Relaxed structures from a DFT study of SiH4 adsorbed on hydroxylated wurtzite ZnO(10-10), with 3.0 terminal OH, 3.0 bridging OH and 3.0 H2O per nm²

They can include metastable forms and reference structures, such as a clean host or a free molecule. Learned potentials proposed many of the starting structures, and made any amorphous part.

A slab (H36O80SiZn64), relaxed in r2SCAN+rVV10 with the first 88 atoms held:
181
Lattice="12.9027 0 0 0 10.3924 0 0 0 31" pbc="T T F"
H 1.854 4.167 5.003
H 8.318 4.17 5.008
H 1.847 9.373 5
H 8.319 9.37 5.009
H 6.069 4.037 5.57
H 12.515 4.037 5.569
H 6.075 9.238 5.571
H 12.517 9.236 5.568
O 1.286 4.003 5.761
O 5.088 4.026 5.765
O 7.744 4.007 5.762
O 11.533 4.026 5.764
O 1.282 9.206 5.76
O 5.092 9.226 5.764
O 7.747 9.205 5.763
O 11.533 9.224 5.76
H 4.942 3.122 6.176
H 11.389 3.121 6.174
H 4.946 8.321 6.171
H 11.388 8.32 6.169
H 1.544 2.453 6.562
H 7.999 2.456 6.565
H 1.546 7.647 6.561
H 8.002 7.651 6.565
O 4.84 1.925 7.349
O 11.291 1.925 7.347
Zn 1.596 5.087 7.326
Zn 8.048 5.091 7.327
O 4.841 7.121 7.347
O 11.292 7.121 7.347
Zn 1.595 10.286 7.326
Zn 8.048 10.287 7.33
Zn 4.858 0.016 7.388
Zn 11.307 0.016 7.384
O 1.598 1.899 7.387
O 8.049 1.902 7.389
Zn 4.857 5.213 7.388
Zn 11.308 5.212 7.388
O 1.599 7.095 7.386
O 8.051 7.097 7.39
Zn 3.285 2.573 8.286
Zn 6.37 2.577 8.334
Zn 9.738 2.574 8.288
Zn 12.822 2.575 8.333
O 3.223 4.545 8.29
O 9.675 4.546 8.292
Zn 3.287 7.769 8.285
Zn 6.372 7.772 8.333
Zn 9.739 7.77 8.288
Zn 12.823 7.772 8.332
O 3.223 9.742 8.289
O 9.676 9.742 8.292
O 0.008 4.541 8.365
O 6.46 4.542 8.366
O 0.007 9.737 8.365
O 6.46 9.737 8.367
O 3.217 1.942 10.145
O 9.669 1.943 10.146
O 3.217 7.139 10.144
O 9.669 7.139 10.147
O 0 1.941 10.18
O 6.451 1.942 10.181
Zn 0.002 5.164 10.217
Zn 3.221 5.161 10.169
Zn 6.453 5.164 10.218
Zn 9.673 5.161 10.171
O 0 7.138 10.18
O 6.451 7.138 10.181
Zn 0.001 10.359 10.217
Zn 3.221 10.357 10.169
Zn 6.452 10.36 10.218
Zn 9.673 10.357 10.171
Zn 1.617 2.58 11.08
Zn 4.825 2.575 11.082
Zn 8.068 2.58 11.08
Zn 11.278 2.576 11.082
O 1.624 4.546 11.136
O 4.824 4.545 11.131
O 8.075 4.546 11.136
O 11.277 4.545 11.132
Zn 1.617 7.777 11.079
Zn 4.826 7.771 11.081
Zn 8.068 7.777 11.08
Zn 11.279 7.772 11.082
O 1.623 9.742 11.136
O 4.824 9.74 11.131
O 8.075 9.743 11.136
O 11.276 9.74 11.132
O 1.598 1.963 12.952
O 4.842 1.96 12.957
O 8.048 1.964 12.953
O 11.294 1.96 12.957
Zn 1.608 5.19 12.989
Zn 4.84 5.184 12.984
Zn 8.059 5.191 12.989
Zn 11.294 5.184 12.984
O 1.598 7.159 12.952
O 4.842 7.156 12.956
O 8.048 7.159 12.952
O 11.296 7.156 12.957
Zn 1.609 10.386 12.988
Zn 4.84 10.38 12.983
Zn 8.055 10.388 12.987
Zn 11.293 10.38 12.983
Zn 3.217 2.584 13.877
Zn 6.448 2.581 13.918
Zn 9.668 2.586 13.873
Zn 12.901 2.581 13.915
O 0.002 4.559 13.93
O 3.221 4.556 13.904
O 6.453 4.558 13.928
O 9.673 4.558 13.903
Zn -0.001 7.775 13.919
Zn 3.216 7.778 13.878
Zn 6.448 7.777 13.916
Zn 9.669 7.778 13.874
O 0.003 9.753 13.924
O 3.222 9.751 13.901
O 6.452 9.755 13.928
O 9.669 9.751 13.894
Zn 9.74 0 15.734
O 3.21 1.96 15.725
O 9.66 1.964 15.722
Zn 9.752 5.191 15.749
O 3.208 7.155 15.726
O 9.662 7.156 15.723
Zn 3.302 10.387 15.746
O 6.446 1.965 15.796
O 12.898 1.964 15.792
Zn 3.299 5.191 15.751
Zn 6.383 5.188 15.787
Zn 12.837 5.188 15.79
O 6.447 7.161 15.793
O 12.899 7.161 15.798
Zn 6.381 10.385 15.787
Zn 12.838 10.384 15.781
Zn 4.813 2.632 16.702
Zn 11.267 2.632 16.698
O 1.619 4.511 16.695
O 4.833 4.541 16.733
O 8.071 4.516 16.694
O 11.284 4.541 16.738
Zn 4.814 7.828 16.7
Zn 11.266 7.832 16.697
O 1.622 9.71 16.682
O 4.832 9.737 16.734
O 8.069 9.712 16.69
O 11.274 9.742 16.71
Zn 1.62 2.505 16.764
Zn 8.072 2.508 16.763
Zn 1.621 7.705 16.771
Zn 8.073 7.706 16.758
H 1.672 5.067 17.519
H 8.121 5.069 17.517
H 1.668 10.263 17.508
H 8.124 10.268 17.514
H 4.728 0.541 17.912
H 11.174 0.525 17.862
H 4.738 5.738 17.911
H 11.182 5.734 17.908
O 1.922 1.413 18.324
O 4.58 1.444 18.323
O 8.389 1.422 18.324
O 11.047 1.421 18.306
O 1.94 6.609 18.325
O 4.591 6.641 18.322
O 8.387 6.627 18.325
O 11.03 6.639 18.318
H 10.068 1.44 18.512
H 3.598 1.453 18.518
H 3.608 6.649 18.515
H 10.044 6.65 18.506
H 0.042 8.938 18.891
H 1.343 1.562 19.076
H 7.819 1.581 19.081
H 1.375 6.782 19.083
H 7.822 6.793 19.084
H 10.729 9.096 19.876
Si 12.178 9.014 20.161
H 12.616 10.221 20.902
H 12.479 7.811 20.974

A slab (H36O80SiZn64), relaxed in r2SCAN+rVV10 with the first 88 atoms held:
181
Lattice="12.9027 0 0 0 10.3924 0 0 0 31" pbc="T T F"
H 1.854 4.167 5.003
H 8.318 4.17 5.008
H 1.847 9.373 5
H 8.319 9.37 5.009
H 6.069 4.037 5.57
H 12.515 4.037 5.569
H 6.075 9.238 5.571
H 12.517 9.236 5.568
O 1.286 4.003 5.761
O 5.088 4.026 5.765
O 7.744 4.007 5.762
O 11.533 4.026 5.764
O 1.282 9.206 5.76
O 5.092 9.226 5.764
O 7.747 9.205 5.763
O 11.533 9.224 5.76
H 4.942 3.122 6.176
H 11.389 3.121 6.174
H 4.946 8.321 6.171
H 11.388 8.32 6.169
H 1.544 2.453 6.562
H 7.999 2.456 6.565
H 1.546 7.647 6.561
H 8.002 7.651 6.565
O 4.84 1.925 7.349
O 11.291 1.925 7.347
Zn 1.596 5.087 7.326
Zn 8.048 5.091 7.327
O 4.841 7.121 7.347
O 11.292 7.121 7.347
Zn 1.595 10.286 7.326
Zn 8.048 10.287 7.33
Zn 4.858 0.016 7.388
Zn 11.307 0.016 7.384
O 1.598 1.899 7.387
O 8.049 1.902 7.389
Zn 4.857 5.213 7.388
Zn 11.308 5.212 7.388
O 1.599 7.095 7.386
O 8.051 7.097 7.39
Zn 3.285 2.573 8.286
Zn 6.37 2.577 8.334
Zn 9.738 2.574 8.288
Zn 12.822 2.575 8.333
O 3.223 4.545 8.29
O 9.675 4.546 8.292
Zn 3.287 7.769 8.285
Zn 6.372 7.772 8.333
Zn 9.739 7.77 8.288
Zn 12.823 7.772 8.332
O 3.223 9.742 8.289
O 9.676 9.742 8.292
O 0.008 4.541 8.365
O 6.46 4.542 8.366
O 0.007 9.737 8.365
O 6.46 9.737 8.367
O 3.217 1.942 10.145
O 9.669 1.943 10.146
O 3.217 7.139 10.144
O 9.669 7.139 10.147
O 0 1.941 10.18
O 6.451 1.942 10.181
Zn 0.002 5.164 10.217
Zn 3.221 5.161 10.169
Zn 6.453 5.164 10.218
Zn 9.673 5.161 10.171
O 0 7.138 10.18
O 6.451 7.138 10.181
Zn 0.001 10.359 10.217
Zn 3.221 10.357 10.169
Zn 6.452 10.36 10.218
Zn 9.673 10.357 10.171
Zn 1.617 2.58 11.08
Zn 4.825 2.575 11.082
Zn 8.068 2.58 11.08
Zn 11.278 2.576 11.082
O 1.624 4.546 11.136
O 4.824 4.545 11.131
O 8.075 4.546 11.136
O 11.277 4.545 11.132
Zn 1.617 7.777 11.079
Zn 4.826 7.771 11.081
Zn 8.068 7.777 11.08
Zn 11.279 7.772 11.082
O 1.623 9.742 11.136
O 4.824 9.74 11.131
O 8.075 9.743 11.136
O 11.276 9.74 11.132
O 1.597 1.963 12.952
O 4.844 1.96 12.957
O 8.05 1.962 12.953
O 11.294 1.96 12.957
Zn 1.604 5.192 12.986
Zn 4.841 5.184 12.983
Zn 8.061 5.19 12.988
Zn 11.293 5.184 12.984
O 1.597 7.161 12.952
O 4.843 7.156 12.956
O 8.05 7.159 12.952
O 11.295 7.157 12.957
Zn 1.607 10.386 12.989
Zn 4.842 10.38 12.984
Zn 8.059 10.386 12.99
Zn 11.292 10.38 12.985
Zn 3.217 2.582 13.875
Zn 6.45 2.579 13.918
Zn 9.668 2.582 13.878
Zn 12.9 2.58 13.916
O 0.002 4.558 13.929
O 3.218 4.555 13.894
O 6.454 4.556 13.923
O 9.674 4.555 13.901
Zn 3.217 7.782 13.873
Zn 6.449 7.777 13.915
Zn 9.669 7.78 13.877
Zn 12.9 7.777 13.918
O 0.002 9.754 13.929
O 3.222 9.754 13.903
O 6.453 9.755 13.93
O 9.673 9.753 13.904
O 3.211 1.959 15.723
O 9.66 1.959 15.726
Zn 3.289 5.196 15.735
Zn 9.755 5.191 15.746
O 3.21 7.161 15.723
O 9.662 7.156 15.724
Zn 3.301 10.386 15.749
O 6.447 1.965 15.797
O 12.899 1.964 15.794
Zn 6.387 5.187 15.781
Zn 12.833 5.189 15.788
O 6.447 7.16 15.791
O 12.899 7.161 15.796
Zn 6.385 10.384 15.79
Zn 9.75 10.387 15.751
Zn 12.835 10.384 15.787
Zn 4.815 2.636 16.697
Zn 11.265 2.632 16.7
O 1.619 4.516 16.691
O 4.823 4.546 16.71
O 8.075 4.514 16.68
O 11.284 4.541 16.734
Zn 4.817 7.828 16.698
Zn 11.265 7.828 16.702
O 1.62 9.711 16.694
O 4.833 9.738 16.738
O 8.07 9.707 16.694
O 11.285 9.737 16.733
Zn 1.622 2.51 16.759
Zn 8.072 2.509 16.771
Zn 1.622 7.704 16.764
Zn 8.072 7.701 16.763
H 1.674 5.071 17.515
H 8.12 5.066 17.507
H 1.671 10.265 17.518
H 8.124 10.263 17.517
H 4.732 0.538 17.908
H 11.19 0.542 17.912
H 4.724 5.721 17.863
H 11.18 5.737 17.912
O 1.937 1.431 18.326
O 4.58 1.443 18.319
O 8.39 1.411 18.323
O 11.042 1.445 18.323
O 1.939 6.618 18.325
O 4.597 6.616 18.307
O 8.374 6.609 18.323
O 11.032 6.64 18.323
H 3.594 1.454 18.507
H 10.059 1.453 18.515
H 3.618 6.635 18.513
H 10.05 6.649 18.517
H 6.505 3.74 18.888
H 1.372 1.597 19.084
H 7.824 1.583 19.081
H 1.369 6.777 19.082
H 7.796 6.758 19.075
H 4.296 3.89 19.891
Si 5.749 3.81 20.164
H 6.191 5.016 20.907
H 6.059 2.604 20.97

A slab (H36O80SiZn64), relaxed in r2SCAN+rVV10 with the first 88 atoms held:
181
Lattice="12.9027 0 0 0 10.3924 0 0 0 31" pbc="T T F"
H 1.854 4.167 5.003
H 8.318 4.17 5.008
H 1.847 9.373 5
H 8.319 9.37 5.009
H 6.069 4.037 5.57
H 12.515 4.037 5.569
H 6.075 9.238 5.571
H 12.517 9.236 5.568
O 1.286 4.003 5.761
O 5.088 4.026 5.765
O 7.744 4.007 5.762
O 11.533 4.026 5.764
O 1.282 9.206 5.76
O 5.092 9.226 5.764
O 7.747 9.205 5.763
O 11.533 9.224 5.76
H 4.942 3.122 6.176
H 11.389 3.121 6.174
H 4.946 8.321 6.171
H 11.388 8.32 6.169
H 1.544 2.453 6.562
H 7.999 2.456 6.565
H 1.546 7.647 6.561
H 8.002 7.651 6.565
O 4.84 1.925 7.349
O 11.291 1.925 7.347
Zn 1.596 5.087 7.326
Zn 8.048 5.091 7.327
O 4.841 7.121 7.347
O 11.292 7.121 7.347
Zn 1.595 10.286 7.326
Zn 8.048 10.287 7.33
Zn 4.858 0.016 7.388
Zn 11.307 0.016 7.384
O 1.598 1.899 7.387
O 8.049 1.902 7.389
Zn 4.857 5.213 7.388
Zn 11.308 5.212 7.388
O 1.599 7.095 7.386
O 8.051 7.097 7.39
Zn 3.285 2.573 8.286
Zn 6.37 2.577 8.334
Zn 9.738 2.574 8.288
Zn 12.822 2.575 8.333
O 3.223 4.545 8.29
O 9.675 4.546 8.292
Zn 3.287 7.769 8.285
Zn 6.372 7.772 8.333
Zn 9.739 7.77 8.288
Zn 12.823 7.772 8.332
O 3.223 9.742 8.289
O 9.676 9.742 8.292
O 0.008 4.541 8.365
O 6.46 4.542 8.366
O 0.007 9.737 8.365
O 6.46 9.737 8.367
O 3.217 1.942 10.145
O 9.669 1.943 10.146
O 3.217 7.139 10.144
O 9.669 7.139 10.147
O 0 1.941 10.18
O 6.451 1.942 10.181
Zn 0.002 5.164 10.217
Zn 3.221 5.161 10.169
Zn 6.453 5.164 10.218
Zn 9.673 5.161 10.171
O 0 7.138 10.18
O 6.451 7.138 10.181
Zn 0.001 10.359 10.217
Zn 3.221 10.357 10.169
Zn 6.452 10.36 10.218
Zn 9.673 10.357 10.171
Zn 1.617 2.58 11.08
Zn 4.825 2.575 11.082
Zn 8.068 2.58 11.08
Zn 11.278 2.576 11.082
O 1.624 4.546 11.136
O 4.824 4.545 11.131
O 8.075 4.546 11.136
O 11.277 4.545 11.132
Zn 1.617 7.777 11.079
Zn 4.826 7.771 11.081
Zn 8.068 7.777 11.08
Zn 11.279 7.772 11.082
O 1.623 9.742 11.136
O 4.824 9.74 11.131
O 8.075 9.743 11.136
O 11.276 9.74 11.132
O 1.598 1.962 12.952
O 4.842 1.959 12.957
O 8.048 1.963 12.952
O 11.296 1.96 12.957
Zn 1.609 5.19 12.988
Zn 4.841 5.184 12.983
Zn 8.056 5.192 12.986
Zn 11.293 5.184 12.984
O 1.598 7.159 12.952
O 4.843 7.156 12.957
O 8.048 7.161 12.953
O 11.294 7.156 12.957
Zn 1.608 10.386 12.989
Zn 4.84 10.379 12.984
Zn 8.059 10.387 12.989
Zn 11.294 10.38 12.984
Zn -0.001 2.579 13.918
Zn 3.217 2.582 13.878
Zn 6.448 2.58 13.916
Zn 9.669 2.582 13.874
O 0.003 4.556 13.924
O 3.223 4.555 13.901
O 6.452 4.558 13.928
O 9.67 4.555 13.894
Zn -0.001 7.777 13.916
Zn 3.217 7.78 13.877
Zn 6.448 7.777 13.918
Zn 9.669 7.782 13.874
O 0.002 9.755 13.93
O 3.221 9.752 13.904
O 6.453 9.754 13.928
O 9.673 9.754 13.903
O 3.209 1.959 15.726
O 9.663 1.959 15.723
Zn 3.303 5.191 15.746
Zn 9.74 5.196 15.734
O 3.211 7.156 15.724
O 9.661 7.161 15.723
Zn 9.753 10.386 15.75
O 6.448 1.964 15.793
O 12.899 1.964 15.797
Zn 6.382 5.188 15.787
Zn 12.839 5.187 15.782
O 6.447 7.161 15.796
O 12.899 7.16 15.792
Zn 3.299 10.386 15.751
Zn 6.383 10.384 15.787
Zn 12.837 10.384 15.79
Zn 4.814 2.631 16.7
Zn 11.266 2.636 16.696
O 1.624 4.514 16.681
O 4.833 4.54 16.734
O 8.07 4.516 16.691
O 11.274 4.545 16.71
Zn 4.814 7.828 16.702
Zn 11.268 7.828 16.699
O 1.619 9.707 16.694
O 4.833 9.737 16.733
O 8.071 9.711 16.694
O 11.284 9.738 16.738
Zn 1.621 2.509 16.771
Zn 8.073 2.51 16.758
Zn 1.621 7.7 16.764
Zn 8.073 7.704 16.763
H 1.669 5.066 17.507
H 8.125 5.071 17.514
H 1.673 10.263 17.518
H 8.122 10.265 17.518
H 4.738 0.542 17.911
H 11.184 0.539 17.909
H 4.729 5.737 17.911
H 11.175 5.721 17.863
O 1.939 1.41 18.324
O 4.591 1.445 18.322
O 8.388 1.431 18.326
O 11.031 1.444 18.319
O 1.923 6.609 18.323
O 4.581 6.64 18.323
O 8.39 6.618 18.324
O 11.048 6.616 18.307
H 3.608 1.452 18.515
H 10.045 1.455 18.508
H 3.599 6.649 18.517
H 10.068 6.635 18.512
H 0.056 3.744 18.884
H 1.373 1.581 19.081
H 7.823 1.597 19.084
H 1.345 6.758 19.076
H 7.82 6.776 19.081
H 10.754 3.893 19.897
Si 12.208 3.812 20.164
H 12.652 5.018 20.905
H 12.522 2.606 20.967

A slab (H36O80SiZn64), relaxed in r2SCAN+rVV10 with the first 88 atoms held:
181
Lattice="12.9027 0 0 0 10.3924 0 0 0 31" pbc="T T F"
H 1.854 4.167 5.003
H 8.318 4.17 5.008
H 1.847 9.373 5
H 8.319 9.37 5.009
H 6.069 4.037 5.57
H 12.515 4.037 5.569
H 6.075 9.238 5.571
H 12.517 9.236 5.568
O 1.286 4.003 5.761
O 5.088 4.026 5.765
O 7.744 4.007 5.762
O 11.533 4.026 5.764
O 1.282 9.206 5.76
O 5.092 9.226 5.764
O 7.747 9.205 5.763
O 11.533 9.224 5.76
H 4.942 3.122 6.176
H 11.389 3.121 6.174
H 4.946 8.321 6.171
H 11.388 8.32 6.169
H 1.544 2.453 6.562
H 7.999 2.456 6.565
H 1.546 7.647 6.561
H 8.002 7.651 6.565
O 4.84 1.925 7.349
O 11.291 1.925 7.347
Zn 1.596 5.087 7.326
Zn 8.048 5.091 7.327
O 4.841 7.121 7.347
O 11.292 7.121 7.347
Zn 1.595 10.286 7.326
Zn 8.048 10.287 7.33
Zn 4.858 0.016 7.388
Zn 11.307 0.016 7.384
O 1.598 1.899 7.387
O 8.049 1.902 7.389
Zn 4.857 5.213 7.388
Zn 11.308 5.212 7.388
O 1.599 7.095 7.386
O 8.051 7.097 7.39
Zn 3.285 2.573 8.286
Zn 6.37 2.577 8.334
Zn 9.738 2.574 8.288
Zn 12.822 2.575 8.333
O 3.223 4.545 8.29
O 9.675 4.546 8.292
Zn 3.287 7.769 8.285
Zn 6.372 7.772 8.333
Zn 9.739 7.77 8.288
Zn 12.823 7.772 8.332
O 3.223 9.742 8.289
O 9.676 9.742 8.292
O 0.008 4.541 8.365
O 6.46 4.542 8.366
O 0.007 9.737 8.365
O 6.46 9.737 8.367
O 3.217 1.942 10.145
O 9.669 1.943 10.146
O 3.217 7.139 10.144
O 9.669 7.139 10.147
O 0 1.941 10.18
O 6.451 1.942 10.181
Zn 0.002 5.164 10.217
Zn 3.221 5.161 10.169
Zn 6.453 5.164 10.218
Zn 9.673 5.161 10.171
O 0 7.138 10.18
O 6.451 7.138 10.181
Zn 0.001 10.359 10.217
Zn 3.221 10.357 10.169
Zn 6.452 10.36 10.218
Zn 9.673 10.357 10.171
Zn 1.617 2.58 11.08
Zn 4.825 2.575 11.082
Zn 8.068 2.58 11.08
Zn 11.278 2.576 11.082
O 1.624 4.546 11.136
O 4.824 4.545 11.131
O 8.075 4.546 11.136
O 11.277 4.545 11.132
Zn 1.617 7.777 11.079
Zn 4.826 7.771 11.081
Zn 8.068 7.777 11.08
Zn 11.279 7.772 11.082
O 1.623 9.742 11.136
O 4.824 9.74 11.131
O 8.075 9.743 11.136
O 11.276 9.74 11.132
O 8.045 7.155 12.943
O 11.287 7.151 12.943
O 1.613 1.963 12.954
O 4.833 1.957 12.957
O 8.047 1.962 12.95
O 11.293 1.961 12.954
Zn 1.622 5.19 12.993
Zn 4.83 5.183 12.988
Zn 8.056 5.188 12.986
Zn 11.293 5.181 12.981
O 1.625 7.16 12.96
O 4.822 7.157 12.968
Zn 1.627 10.383 12.992
Zn 4.828 10.374 12.987
Zn 8.057 10.387 12.987
Zn 11.287 10.383 12.98
Zn 0.002 2.574 13.904
Zn 3.221 2.597 13.89
Zn 6.444 2.568 13.915
Zn 9.666 2.579 13.873
O 0.008 4.55 13.909
O 6.448 4.546 13.912
O 9.672 4.55 13.892
Zn 6.445 7.785 13.897
Zn 9.664 7.78 13.861
Zn 12.901 7.788 13.867
O 3.223 9.731 13.927
O 0.005 9.762 13.909
O 6.449 9.762 13.923
O 9.671 9.752 13.899
O 3.223 4.575 13.954
Zn 3.221 7.756 13.95
O 3.224 1.96 15.734
O 9.659 1.957 15.72
Zn 9.749 5.184 15.735
O 9.659 7.145 15.699
O 12.878 7.159 15.721
Zn 9.743 10.385 15.747
O 6.446 1.961 15.794
O 12.891 1.962 15.781
Zn 3.308 5.183 15.824
Zn 6.399 5.188 15.759
Zn 12.825 5.194 15.756
O 3.204 7.154 15.848
O 6.455 7.158 15.753
Zn 3.314 10.383 15.77
Zn 6.387 10.378 15.789
Zn 12.824 10.384 15.768
Zn 11.259 7.826 16.647
Zn 4.826 2.634 16.72
Zn 11.263 2.631 16.695
O 1.596 4.489 16.693
O 8.074 4.51 16.681
O 11.287 4.542 16.72
Zn 8.068 7.68 16.749
O 1.608 9.728 16.676
O 4.846 9.729 16.749
O 8.071 9.694 16.688
O 11.282 9.732 16.72
Zn 1.615 2.47 16.752
Zn 8.072 2.506 16.763
O 4.868 4.548 16.76
Zn 1.555 7.731 16.755
Zn 4.854 7.821 16.757
H 8.151 5.08 17.496
H 8.122 10.244 17.515
H 1.656 10.264 17.513
H 1.535 4.939 17.558
H 4.739 0.542 17.934
H 11.186 0.541 17.91
H 5.13 5.686 17.925
H 11.197 5.721 17.856
O 1.932 1.415 18.327
O 4.587 1.448 18.334
O 8.386 1.416 18.32
O 11.036 1.445 18.314
O 5.368 6.592 18.304
O 8.475 6.61 18.3
O 11.086 6.628 18.286
O 1.082 6.737 18.387
H 3.605 1.455 18.527
H 10.053 1.453 18.509
H 10.105 6.657 18.513
H 0.181 6.815 18.736
H 3.003 8.001 18.695
H 7.831 6.702 19.008
H 1.369 1.579 19.088
H 7.825 1.577 19.083
H 2.899 5.45 19.149
H 4.886 6.702 19.157
Si 2.573 6.85 19.585
H 3.908 6.964 20.391
H 1.669 7.076 20.743
